Relaxed structures: Hg0.0625Zn0.1875Mg0.75S0.5625Se0.4375/Cd0.5Mg0.5Se on InP(001)

Each layer is strained to the substrate's lattice, and an alloy is one quasirandom cell.

Bulk Hg0.0625Zn0.1875Mg0.75S0.5625Se0.4375, strained in its (001) plane (1 Hg, 12 Mg, 9 S, 7 Se and 3 Zn atoms), relaxed in r2SCAN+rVV10:
32
Lattice="8.3226 0 0 0 8.3226 0 0 0 11.0078" pbc="T T T"
Mg 4.273 0.038 0.724
Mg 8.231 0.055 0.706
Mg 4.211 4.119 0.787
Mg 8.306 4.105 0.763
S 2.081 4.109 2.049
Se 2.066 0.012 2.076
S 6.27 4.186 2.133
S 6.276 8.284 2.16
Mg 6.249 2.088 3.445
Mg 1.984 6.131 3.4
Zn 6.331 6.212 3.366
Mg 2.043 2.143 3.518
Se 4.231 6.291 4.647
S 4.175 2.039 4.724
S 8.276 2.173 4.836
S 8.241 6.158 4.77
Mg 8.282 8.321 6.046
Mg 4.167 0.054 6.128
Zn 8.228 4.185 6.11
Hg 4.238 4.158 6.209
Se 2.048 0.039 7.527
Se 1.932 4.13 7.537
S 6.393 4.206 7.599
Se 6.25 8.298 7.596
Mg 2.081 6.247 8.939
Zn 6.279 6.182 8.882
Mg 6.25 2.155 8.987
Mg 2.062 2.08 9.083
Se 4.257 6.211 10.299
Se 8.262 6.226 10.336
S 4.197 2.105 10.367
S 8.282 2.098 10.376

A superlattice of the two layers (12 Cd, 1 Hg, 31 Mg, 15 S, 33 Se and 4 Zn atoms), relaxed in r2SCAN:
96
Lattice="8.3226 0 0 0 8.3226 0 0 0 35.1735" pbc="T T T"
Mg 8.309 4.174 0.708
Mg 4.234 8.292 0.747
Mg 8.25 8.305 0.654
Mg 4.174 4.191 0.772
S 2.054 4.15 2.049
Se 2.036 0.007 2.096
S 6.269 4.211 2.092
S 6.288 8.27 2.126
Mg 6.266 2.101 3.408
Mg 1.975 6.151 3.434
Zn 6.334 6.216 3.364
Mg 2.043 2.167 3.498
S 4.186 2.037 4.692
Se 4.235 6.29 4.657
S 8.277 2.167 4.825
S 8.232 6.159 4.791
Mg 4.19 0.063 6.121
Zn 8.222 4.172 6.117
Mg 8.285 8.322 6.058
Hg 4.233 4.142 6.21
Se 2.062 0.039 7.524
Se 1.928 4.12 7.55
S 6.389 4.192 7.611
Se 6.258 8.302 7.609
Mg 2.07 6.248 8.94
Zn 6.279 6.176 8.889
Mg 6.272 2.152 9.013
Mg 2.062 2.069 9.097
Se 4.246 6.201 10.299
S 4.201 2.103 10.37
S 8.292 2.093 10.415
Se 8.259 6.224 10.36
Mg 4.272 0.031 11.723
Mg 8.231 0.047 11.757
Mg 4.194 4.115 11.799
Mg 8.303 4.107 11.813
Se 2.094 0.025 13.088
S 2.089 4.125 13.096
S 6.245 4.174 13.17
S 6.246 8.287 13.192
Mg 2.028 6.175 14.436
Zn 6.289 6.215 14.41
Mg 2.096 2.136 14.546
Mg 6.236 2.079 14.512
S 8.253 6.173 15.738
S 8.313 2.139 15.821
Se 4.226 6.225 15.794
S 4.181 2.094 15.869
Mg 4.188 0.042 17.22
Mg 8.282 4.173 17.197
Cd 8.296 8.292 17.201
Mg 4.197 4.119 17.26
Se 2.064 4.164 18.664
Se 2.13 8.316 18.727
Se 6.256 4.216 18.759
Se 6.189 8.28 18.799
Cd 2.084 2.099 20.326
Cd 6.235 2.101 20.342
Cd 2.105 6.218 20.341
Mg 6.233 6.234 20.333
Se 0.004 2.086 21.943
Se 4.228 6.175 21.918
Se 8.272 6.242 21.867
Se 4.153 2.13 21.973
Mg 4.17 4.171 23.51
Cd 8.298 4.189 23.541
Cd 4.181 8.297 23.502
Cd 8.311 8.301 23.524
Se 2.139 4.23 25.057
Se 6.168 4.163 25.11
Se 2.089 8.268 25.117
Se 6.241 8.316 25.168
Cd 2.105 2.106 26.64
Mg 6.23 2.096 26.624
Mg 6.222 6.222 26.64
Mg 2.095 6.229 26.652
Se 8.318 6.168 28.112
Se 4.231 2.086 28.224
Se 8.267 2.139 28.167
Se 4.16 6.24 28.169
Mg 4.171 4.179 29.699
Mg 8.314 4.171 29.717
Mg 4.171 8.308 29.686
Cd 8.297 8.298 29.693
Se 2.088 4.159 31.183
Se 6.236 4.232 31.211
Se 2.131 8.32 31.221
Se 6.175 8.261 31.272
Cd 2.102 2.088 32.834
Cd 6.213 2.109 32.781
Cd 2.1 6.23 32.84
Mg 6.231 6.223 32.814
Se 8.298 2.094 34.401
Se 4.229 6.231 34.406
Se 8.261 6.224 34.355
Se 4.181 2.088 34.479
